Relaxed structures from a DFT study of these cases:
- solid Rh(nbd)(C5H5); molecular crystal, 8 formula units per primitive cell, hypothetical packing copied from the Co analogue, an ordered model of a disordered crystal
- gaseous Rh(nbd)(C5H5); 8 formula units per primitive cell, hypothetical packing copied from the Co analogue, an ordered model of a disordered crystal

They can include metastable forms, forms that only their symmetry keeps from distorting, and reference structures, such as a clean host or a free molecule. Many lattices were held, and may come from another functional.

The crystal (RhC12H13), relaxed in rev-vdW-DF2 with the lattice free:
{"group": "C2/c", "cell": {"a": 35.175, "b": 5.773, "c": 24.387, "beta": 131.67}, "sites": [["C", "8f", 0.0027, 0.2697, 0.3426], ["C", "8f", 0.0093, 0.0011, 0.4194], ["C", "8f", 0.0163, 0.1058, 0.6508], ["C", "8f", 0.0217, 0.0641, 0.1989], ["C", "8f", 0.0221, 0.231, 0.4157], ["C", "8f", 0.0802, 0.4809, 0.5925], ["C", "8f", 0.0903, 0.268, 0.8672], ["C", "8f", 0.1009, 0.2521, 0.6206], ["C", "8f", 0.1079, 0.3188, 0.9383], ["C", "8f", 0.1122, 0.3972, 0.0855], ["C", "8f", 0.1236, 0.1027, 0.4062], ["C", "8f", 0.1323, 0.1197, 0.8809], ["C", "8f", 0.141, 0.0521, 0.4769], ["C", "8f", 0.145, 0.236, 0.2608], ["C", "8f", 0.1465, 0.2355, 0.6339], ["C", "8f", 0.1536, 0.4636, 0.2898], ["C", "8f", 0.1544, 0.4534, 0.6139], ["C", "8f", 0.1602, 0.1999, 0.9934], ["C", "8f", 0.1809, 0.2199, 0.9542], ["C", "8f", 0.1976, 0.1184, 0.3096], ["C", "8f", 0.2114, 0.4808, 0.3556], ["C", "8f", 0.2199, 0.2581, 0.2828], ["C", "8f", 0.2246, 0.2299, 0.3855], ["C", "8f", 0.2287, 0.4862, 0.3119], ["H", "8f", 0.0067, 0.4293, 0.323], ["H", "8f", 0.0177, 0.0795, 0.9668], ["H", "8f", 0.0318, 0.2807, 0.6662], ["H", "8f", 0.0397, 0.0387, 0.2559], ["H", "8f", 0.0426, 0.3563, 0.4604], ["H", "8f", 0.0451, 0.4528, 0.0771], ["H", "8f", 0.062, 0.3666, 0.8168], ["H", "8f", 0.0847, 0.1167, 0.6308], ["H", "8f", 0.0957, 0.4627, 0.9524], ["H", "8f", 0.1057, 0.2251, 0.0624], ["H", "8f", 0.1088, 0.1431, 0.2264], ["H", "8f", 0.1183, 0.2742, 0.3831], ["H", "8f", 0.1252, 0.4242, 0.7816], ["H", "8f", 0.1315, 0.1004, 0.8353], ["H", "8f", 0.1513, 0.1764, 0.5186], ["H", "8f", 0.1715, 0.0851, 0.656], ["H", "8f", 0.1848, 0.2556, 0.0509], ["H", "8f", 0.1862, 0.4926, 0.6173], ["H", "8f", 0.1885, 0.4011, 0.9495], ["H", "8f", 0.1976, 0.0707, 0.8053], ["H", "8f", 0.2072, 0.1809, 0.4083], ["H", "8f", 0.2148, 0.1114, 0.9795], ["H", "8f", 0.2243, 0.3764, 0.8942], ["H", "8f", 0.234, 0.3034, 0.5738], ["H", "8f", 0.2386, 0.1798, 0.2652], ["H", "8f", 0.245, 0.1148, 0.1796], ["Rh", "8f", 0.0617, 0.0183, 0.8957], ["Rh", "8f", 0.1557, 0.469, 0.2046]]}

A free molecule (12 C, 13 H and 1 Rh atoms), relaxed in rev-vdW-DF2:
26
pbc="F F F"
H 2.846 1.454 -1.93
H 1.871 2.896 -1.432
H 2.656 1.532 0.764
H 0.331 1.221 -2.891
H 0.146 2.139 1.347
H 2.295 -1.04 0.25
H -1.31 1.949 -0.946
H 0.842 -1.234 -2.044
H -3.174 0.201 1.157
H -1.404 -0.336 3.135
H -2.873 -1.671 -0.786
H 0.05 -2.487 2.392
H -0.818 -3.284 -0.046
C 1.949 1.797 -1.389
C 1.871 1.246 0.054
C 0.657 1.084 -1.853
C 0.421 1.584 0.45
C 1.669 -0.262 -0.187
C -0.344 1.482 -0.752
C 0.904 -0.364 -1.389
C -2.44 -0.602 1.149
C -1.511 -0.894 2.208
C -2.284 -1.587 0.123
C -0.748 -2.022 1.819
C -1.201 -2.435 0.517
Rh -0.401 -0.367 0.279
